Relaxed structures from a DFT study of an O vacancy near the interface of Al2O3 on Al0.25Ga0.75N(0001)

They can include metastable forms and reference structures, such as a clean host or a free molecule. Learned potentials proposed many of the starting structures, and made any amorphous part.

A periodic cell (Al142Ga112H8N150O157, charge +2), relaxed in HSE06:
569
Lattice="11.037 11.47 0 -11.92 11.47 0 -0.3357 -0.4538 23.5157" pbc="T T T"
N 2.539 4.013 0.046
N 5.153 14.627 0.042
N -0.553 4.791 0.068
N -3.642 5.497 0.078
N 4.735 6.323 0.113
N 0.825 10.117 0.129
N 3.046 12.38 0.117
N -3.188 13.857 0.147
N -6.312 14.646 0.147
N 2.089 15.47 0.147
N -0.965 16.254 0.125
N -4.058 16.986 0.051
N 0.372 21.569 0.073
N 0.343 1.691 0.172
N 1.735 7.086 0.244
N -1.41 7.848 0.241
N -4.547 8.588 0.16
N -7.525 9.329 0.231
N 3.958 9.334 0.226
N 9.07 10.894 0.156
N -0.079 13.156 0.224
N 8.245 13.863 0.192
N 4.273 17.752 0.201
N 6.913 8.623 0.305
N -2.324 10.896 0.267
N -5.377 11.626 0.304
N 1.289 18.551 0.274
N -1.896 19.292 0.343
N 6.068 11.63 0.494
Ga -1.007 3.006 0.747
Ga 4.304 4.505 0.749
Ga -8.908 10.634 0.745
Ga 10.901 11.33 0.724
Ga -9.742 13.658 0.687
Ga -4.518 15.198 0.729
Ga 6.908 15.201 0.744
Ga 1.213 5.247 0.757
Ga -1.902 6.015 0.788
Ga -4.945 6.774 0.785
Al 3.491 7.571 0.812
Ga 0.358 8.344 0.849
Al -5.809 9.826 0.845
Ga 2.591 10.627 0.825
Ga -0.525 11.358 0.843
Al -6.747 12.902 0.762
Al 4.728 12.945 0.829
Ga 1.723 13.67 0.79
Ga -1.441 14.473 0.764
Ga 3.883 15.937 0.78
Ga 0.777 16.734 0.821
Ga -2.333 17.466 0.831
Ga -5.377 18.225 0.797
Al 3.043 19.048 0.837
Ga -0.091 19.828 0.844
Ga -2.794 9.078 0.859
Ga 8.706 9.134 0.911
Al 7.868 12.144 0.888
Al -3.619 12.162 0.852
Al 5.635 9.83 0.971
N -0.969 2.976 2.693
N 4.307 4.503 2.701
N 1.232 5.3 2.718
N -1.865 6.022 2.74
N -4.956 6.801 2.732
N 6.518 6.789 2.741
N 3.396 7.557 2.707
N -5.816 9.888 2.731
N -8.925 10.676 2.707
N 10.929 11.373 2.697
N -3.671 12.14 2.735
N -6.75 12.86 2.681
N 4.725 12.88 2.738
N -9.768 13.645 2.669
N 1.706 13.643 2.743
N -1.408 14.438 2.713
N -4.514 15.198 2.699
N 6.952 15.2 2.712
N 3.877 15.961 2.732
N 2.956 19.033 2.724
N 0.391 8.305 2.783
N -2.746 9.084 2.781
N 8.728 9.098 2.824
N 5.638 9.878 2.824
N 2.558 10.665 2.76
N -0.533 11.372 2.769
N 7.813 12.141 2.769
N 0.795 16.776 2.766
N -2.311 17.479 2.776
N -0.052 19.78 2.783
Ga 0.361 1.692 3.327
Ga 2.54 3.978 3.329
Ga -7.612 9.372 3.337
Al -5.413 11.647 3.331
Al -8.486 12.405 3.331
Ga -6.289 14.671 3.31
Ga -0.53 4.75 3.37
Ga -3.641 5.514 3.363
Ga 4.744 6.285 3.36
Al 1.679 7.035 3.36
Ga -1.411 7.806 3.384
Ga -4.52 8.582 3.394
Ga 6.961 8.57 3.422
Ga 3.853 9.345 3.395
Ga 0.803 10.109 3.412
Ga -2.32 10.878 3.394
Ga 9.175 10.891 3.411
Al 6.068 11.653 3.368
Al 2.996 12.404 3.381
Ga -0.086 13.17 3.38
Ga -3.184 13.932 3.357
Ga 8.297 13.939 3.36
Ga 5.196 14.679 3.364
Ga 2.107 15.457 3.364
Ga -0.972 16.215 3.392
Ga -4.087 16.973 3.378
Ga 4.31 17.762 3.353
Al 1.239 18.523 3.372
Ga -1.849 19.278 3.383
Ga 0.357 21.598 3.367
N -5.397 11.651 5.23
N -8.521 12.375 5.247
N 0.312 1.724 5.295
N -2.694 2.478 5.317
N 2.538 3.98 5.283
N -0.552 4.709 5.331
N -3.661 5.549 5.313
N -6.681 6.32 5.307
N 4.786 6.312 5.312
N 1.661 7.03 5.262
N -1.443 7.837 5.332
N -4.485 8.565 5.345
N -7.638 9.393 5.287
N 3.83 9.374 5.33
N -10.657 10.135 5.32
N -2.309 10.834 5.342
N 6.083 11.648 5.262
N 2.96 12.365 5.284
N -0.133 13.191 5.328
N -3.142 13.942 5.311
N -6.283 14.69 5.268
N 5.206 14.692 5.306
N 2.105 15.453 5.308
N -0.993 16.176 5.345
N -4.112 17.013 5.321
N 1.224 18.511 5.268
N -1.884 19.308 5.33
N 6.99 8.555 5.368
N 0.822 10.121 5.352
N 9.176 10.84 5.355
Ga 2.092 2.198 5.942
Al -0.971 2.96 5.945
Ga -4.054 3.74 5.927
Ga 4.309 4.503 5.896
Ga -1.869 6.026 5.931
Al -4.944 6.811 5.908
Al 6.523 6.8 5.918
Ga -8.049 7.589 5.908
Ga 3.416 7.568 5.935
Ga 0.348 8.319 5.945
Al -2.743 9.083 5.936
Al 8.738 9.085 5.934
Ga -5.845 9.87 5.904
Ga 5.63 9.863 5.924
Al -8.931 10.636 5.909
Al 2.545 10.627 5.944
Ga -3.636 12.147 5.924
Ga 7.849 12.152 5.935
Ga -6.746 12.902 5.891
Ga 4.736 12.902 5.914
Ga -4.513 15.199 5.916
Ga 3.879 15.988 5.901
Ga -2.315 17.499 5.922
Ga -0.093 19.806 5.925
Ga -0.085 -0.075 5.959
Ga 1.22 5.252 5.953
Ga -0.535 11.385 5.967
Ga 1.652 13.669 5.955
Al -1.422 14.43 5.95
Ga 0.78 16.732 5.95
N 4.256 4.493 7.84
N -4.939 6.814 7.796
N 6.521 6.798 7.802
N -2.722 9.098 7.832
N 8.754 9.1 7.825
N -5.891 9.88 7.85
N -8.914 10.613 7.812
N 2.564 10.604 7.839
N -6.759 12.92 7.845
N 3.833 15.975 7.836
N -0.059 -0.044 7.918
N 2.057 2.237 7.93
N -0.976 2.911 7.863
N -4.032 3.709 7.878
N 1.245 5.226 7.932
N -1.853 6.014 7.874
N -8.044 7.628 7.859
N 3.417 7.609 7.885
N 0.35 8.309 7.895
N 5.579 9.87 7.872
N -0.499 11.419 7.921
N -3.635 12.177 7.879
N 7.843 12.179 7.89
N 4.72 12.921 7.86
N 1.616 13.706 7.925
N -1.427 14.38 7.856
N -4.491 15.168 7.867
N 0.81 16.704 7.922
N -2.303 17.486 7.859
N -0.093 19.792 7.874
Ga -6.716 6.31 8.41
Ga 4.747 6.292 8.428
Ga -4.518 8.626 8.44
Ga 6.964 8.609 8.427
Ga -6.302 14.709 8.446
Ga 5.191 14.715 8.435
Al 0.33 1.693 8.546
Al -2.725 2.451 8.464
Al 2.559 3.98 8.506
Ga -0.567 4.72 8.527
Ga -3.632 5.534 8.475
Ga 1.667 7.041 8.539
Ga -1.419 7.795 8.519
Al -7.62 9.384 8.453
Al 3.847 9.364 8.476
Ga -10.671 10.099 8.524
Ga 0.805 10.09 8.54
Ga -2.286 10.889 8.497
Ga 9.194 10.886 8.499
Ga -5.419 11.665 8.494
Ga 6.058 11.662 8.497
Ga -8.522 12.394 8.497
Ga 2.953 12.396 8.503
Al -0.114 13.165 8.531
Al -3.175 13.921 8.456
Al 2.133 15.451 8.473
Ga -1.012 16.194 8.497
Ga -4.078 16.99 8.458
Ga 1.239 18.532 8.497
Ga -1.859 19.267 8.498
N -6.703 6.292 10.329
N 4.756 6.273 10.349
N -7.624 9.42 10.348
N -3.147 13.947 10.338
N -2.7 2.466 10.35
N 2.624 3.997 10.438
N -3.66 5.552 10.428
N -4.54 8.712 10.376
N 6.945 8.678 10.357
N 3.839 9.389 10.376
N -2.262 10.893 10.444
N 9.207 10.881 10.447
N -6.329 14.752 10.387
N 5.173 14.752 10.37
N 2.216 15.463 10.381
N -4.103 17.004 10.403
N -1.855 19.234 10.444
N 0.305 1.682 10.508
N -0.607 4.699 10.51
N 1.671 7.013 10.524
N -1.415 7.767 10.472
N -10.635 10.049 10.489
N 0.847 10.044 10.506
N -5.454 11.681 10.455
N 6.01 11.668 10.457
N -8.544 12.362 10.472
N 2.925 12.369 10.468
N -0.139 13.165 10.476
N -1.04 16.177 10.466
N 1.253 18.508 10.471
Ga -4.063 3.726 10.906
Ga 6.503 6.851 10.932
Al 5.599 9.883 10.939
Ga -4.519 15.191 10.91
Ga 0.795 16.68 10.879
Al 4.369 4.568 11.027
Ga 1.206 5.201 10.994
Ga -4.973 6.881 10.963
Ga -7.983 7.607 10.957
Ga 3.476 7.571 11.011
Ga -2.731 9.12 10.998
Ga 8.743 9.1 10.994
Al -5.893 9.919 10.989
Ga -6.786 12.983 11.02
Ga 4.683 12.993 11.002
Ga 1.641 13.714 11.034
Al -1.463 14.414 11.025
Al 3.947 16.044 10.972
Ga 2.095 2.219 11.05
Al -1.025 2.928 11.055
Al -8.929 10.596 11.087
Al 2.552 10.609 11.093
Ga -3.638 12.166 11.052
Ga 7.83 12.151 11.056
Ga -0.102 19.732 11.133
Ga -1.941 6.022 11.197
Ga 0.336 8.262 11.177
Ga -11.988 11.278 11.177
Ga -0.497 11.31 11.153
Ga -2.377 17.486 11.156
H -3.601 12.207 12.593
H 7.835 12.171 12.596
O 6.574 7.279 12.708
O -4.865 7.372 12.726
O 5.368 9.816 12.673
O -6.183 9.927 12.726
O -4.578 14.866 12.748
O 6.926 14.887 12.746
O 4.299 16.255 12.738
O 0.717 16.477 12.711
O 3.781 7.372 12.831
O -7.608 7.492 12.761
O -2.387 8.993 12.827
O 4.302 13.544 12.811
O -7.241 16.216 12.8
O -2.888 20.405 12.82
O -1.054 2.961 12.893
O 1.038 5.006 12.868
O -8.925 10.752 12.876
O 2.621 10.829 12.89
O -7.137 13.467 12.85
O -1.509 14.465 12.85
O 1.935 2.41 13.006
O -0.212 10.793 12.968
O 1.424 13.922 12.956
O -2.902 17.588 12.993
O -0.214 19.357 13.039
O -0.72 22.188 12.99
O -2.429 6.156 13.051
O 0.241 7.92 13.112
Al -3.801 19.085 13.544
Al -3.321 7.699 13.571
Al 5.296 8.193 13.65
Al -6.214 14.862 13.628
Al 5.27 14.885 13.591
Al 0.568 3.426 13.662
Al -6.172 8.318 13.686
Al 4.223 10.683 13.72
Al -3.151 14.331 13.727
Al 0.068 15.047 13.651
Al -2.715 2.893 13.777
Al -7.36 10.752 13.845
Al 3.544 17.525 13.784
Al 0.401 17.86 13.768
Al 3.892 5.968 13.94
Al 0.838 6.429 13.929
Al -0.872 9.306 13.901
Al 2.886 13.699 13.921
Al -1.381 20.636 13.94
Al -8.527 13.585 13.989
Al -10.347 11.115 14.159
Al 1.161 11.25 14.169
O -3.204 12.776 14.623
O 8.266 12.764 14.613
O -0.796 16.864 14.599
O 6.934 8.518 14.742
O 4.201 9.251 14.728
O 5.111 11.854 14.7
O 1.963 17.65 14.65
Al -2.177 5.788 14.845
O -4.559 8.597 14.752
O -6.335 11.846 14.824
O 3.726 15.025 14.828
Al -2.571 17.198 14.772
O 2.334 6.148 14.921
O -6.382 6.79 14.895
O 5.084 6.755 14.939
O -7.273 9.309 14.868
O -8.763 12.059 14.93
O -7.736 14.968 14.862
O 0.465 0.848 15.006
O -0.359 5.746 14.989
O -0.014 12.335 15.037
O 2.63 12.277 14.969
O 6.281 14.371 15.038
O -2.852 15.435 15.03
O -2.339 19.093 15.003
O -2.411 4.023 15.067
O -2.091 7.65 15.084
O 0.754 9.771 15.133
O -1.986 10.222 15.09
O 9.454 10.19 15.093
O -5.195 14.378 15.08
O 0.254 21.124 15.144
Al 9.749 11.9 15.195
Al -1.749 11.939 15.263
O 0.718 3.429 15.421
Al 6.616 12.509 15.374
Al -4.846 12.562 15.436
O 0.408 14.853 15.39
O -4.38 17.332 15.469
O -3.997 5.845 15.611
Al 8.003 9.483 15.808
Al -3.466 9.551 15.805
Al 6.489 7.208 16.016
Al -5.013 7.265 16.009
Al -4.348 15.619 16.139
Al -4.014 4.114 16.162
Al 4.064 12.282 16.197
Al -7.356 12.153 16.342
Al -0.569 16.214 16.318
Al 3.922 8.952 16.363
O 7.224 10.931 16.372
O -4.155 11.041 16.394
Al 1.883 17.824 16.418
Al 0.504 1.939 16.528
Al -0.211 4.775 16.49
Al 0.116 13.42 16.542
Al -7.498 9.003 16.551
Al -7.466 15.238 16.621
Al 3.873 15.352 16.564
O -1.169 1.223 16.741
O 2.363 8.132 16.703
O 2.014 19.571 16.732
Al 2.249 6.316 16.804
Al 0.919 9.239 16.783
O -1.577 12.708 16.817
O -2.186 17.148 16.809
Al 0.475 20.573 16.794
O 5.703 12.75 16.942
O 0.283 17.597 16.909
Al -2.316 18.926 16.942
O -1.831 5.717 17.014
Al -2.002 7.525 17
O -3.628 8.259 17.037
O 3.886 10.642 17.021
O -8.125 13.637 17.029
O -3.994 19.602 16.988
O -5.752 12.793 17.054
O 3.391 13.743 17.125
O -6.25 7.891 17.227
O 5.145 7.934 17.226
O 5.453 15.837 17.238
O -5.883 15.908 17.169
O 3.367 5.026 17.289
O -0.713 8.784 17.285
O -7.517 10.627 17.313
O 2.809 16.598 17.296
O -1.193 20.254 17.351
O -0.64 14.87 17.544
O -0.287 3.345 17.576
O -3.063 3.557 17.632
O 0.689 5.923 17.595
O -3.402 15.148 17.663
Al -1.9 2.262 17.938
Al -4.724 11.738 17.93
Al 6.676 11.67 17.882
O -10.416 12.803 17.964
O 1.072 12.813 18.01
Al -2.288 13.826 17.964
O -9.925 9.796 18.361
O 1.665 9.919 18.365
Al -2.573 5.033 18.555
O 8.02 12.438 18.622
Al -2.788 16.683 18.555
O -3.416 12.565 18.676
Al -8.79 13.661 18.657
Al 4.46 7.451 18.776
Al 3.885 10.658 18.777
Al 2.826 13.697 18.789
O 2.751 6.823 18.948
O -1.898 7.282 18.929
O -2.223 18.525 18.869
Al -6.446 7.548 18.955
Al -5.894 16.009 18.97
Al 5.386 15.952 19.043
Al -1.157 9.088 19.053
O -5.544 10.657 19.07
O 5.608 11.042 19.147
Al -10.424 11.368 19.082
Al -1.706 20.699 19.058
O -1.096 22.414 19.061
O 2.042 3.548 19.242
Al 3.315 4.945 19.199
O -2.742 10.023 19.197
Al -7.38 10.557 19.211
Al 1.079 11.444 19.162
O -7.377 14.958 19.159
O 1.692 15.052 19.221
Al 0.219 3.302 19.341
O -7.755 8.71 19.289
O -0.56 10.818 19.312
Al -0.144 14.808 19.329
Al 2.438 16.708 19.251
O 4.186 17.335 19.337
O 5.021 5.958 19.423
Al -0.362 6.441 19.36
O 3.842 9.004 19.41
O 1.218 18.034 19.386
O -0.983 2.003 19.488
O -1.033 4.738 19.49
Al 2.042 8.423 19.467
Al -2.043 11.803 19.544
O -8.534 12.014 19.457
O 2.94 11.996 19.471
O -1.308 13.472 19.47
O -1.242 16.279 19.495
Al 1.474 19.843 19.531
O -4.032 5.034 19.591
O 0.33 8.066 19.607
Al -4.319 9.528 19.648
Al 9.366 11.786 19.608
O 4.414 14.535 19.59
O -4.303 16.547 19.614
Al -0.651 18.036 19.699
O -4.998 7.964 19.79
O 8.76 10.007 19.789
O -0.351 19.892 19.96
Al 5.832 11.223 20.865
O -10.35 11.125 20.994
O 3.094 5.073 21.085
O 1.183 11.226 21.121
O 0.518 3.521 21.192
O -7.493 10.526 21.163
O -5.228 13.441 21.227
O 0.105 14.972 21.225
O 2.591 16.493 21.187
O -0.65 6.224 21.311
O -9.443 8.587 21.347
O 2.065 8.745 21.29
O -2.605 11.975 21.277
O 8.785 12.033 21.321
O 6.136 12.961 21.315
O -4.135 9.591 21.433
O -8.385 13.722 21.424
O -2.662 3.679 21.477
O 4.937 7.662 21.481
O -1.276 9.158 21.468
O 6.833 9.886 21.538
O 4.184 10.746 21.488
Al -8.72 11.862 21.5
O 2.953 13.677 21.481
Al 4.736 14.258 21.481
O -2.994 15.208 21.489
O -6.114 16.038 21.46
O 5.345 16.035 21.47
Al -4.333 16.518 21.515
O -1.19 17.714 21.451
Al 2.261 3.578 21.65
Al -3.92 5.03 21.566
O -3.442 6.798 21.582
O -6.649 7.523 21.589
O -4.028 18.472 21.552
Al -0.938 4.437 21.661
Al 4.553 5.838 21.729
Al -4.836 7.963 21.732
Al 8.668 10.277 21.68
Al 2.734 11.913 21.716
Al -1.338 15.9 21.722
O -1.849 20.587 21.738
Al 0.027 20.974 21.656
Al 0.551 9.656 21.774
Al -3.587 13.476 21.761
Al -6.629 14.277 21.76
Al 1.776 15.035 21.789
Al -1.788 7.403 21.915
Al -7.808 8.908 21.876
Al 3.722 8.995 21.871
Al 7.865 13.44 21.854
Al 4.028 17.248 21.851
Al 6.597 8.157 21.985
Al -2.651 10.351 21.958
Al -2.331 18.907 22.035
H -0.006 1.235 22.669
H 1.349 6.646 22.742
H -0.411 12.688 22.721
H -5.706 11.161 22.796
H 0.928 18.117 22.771
H 5.716 11.06 23.01
N -8.753 11.917 23.5
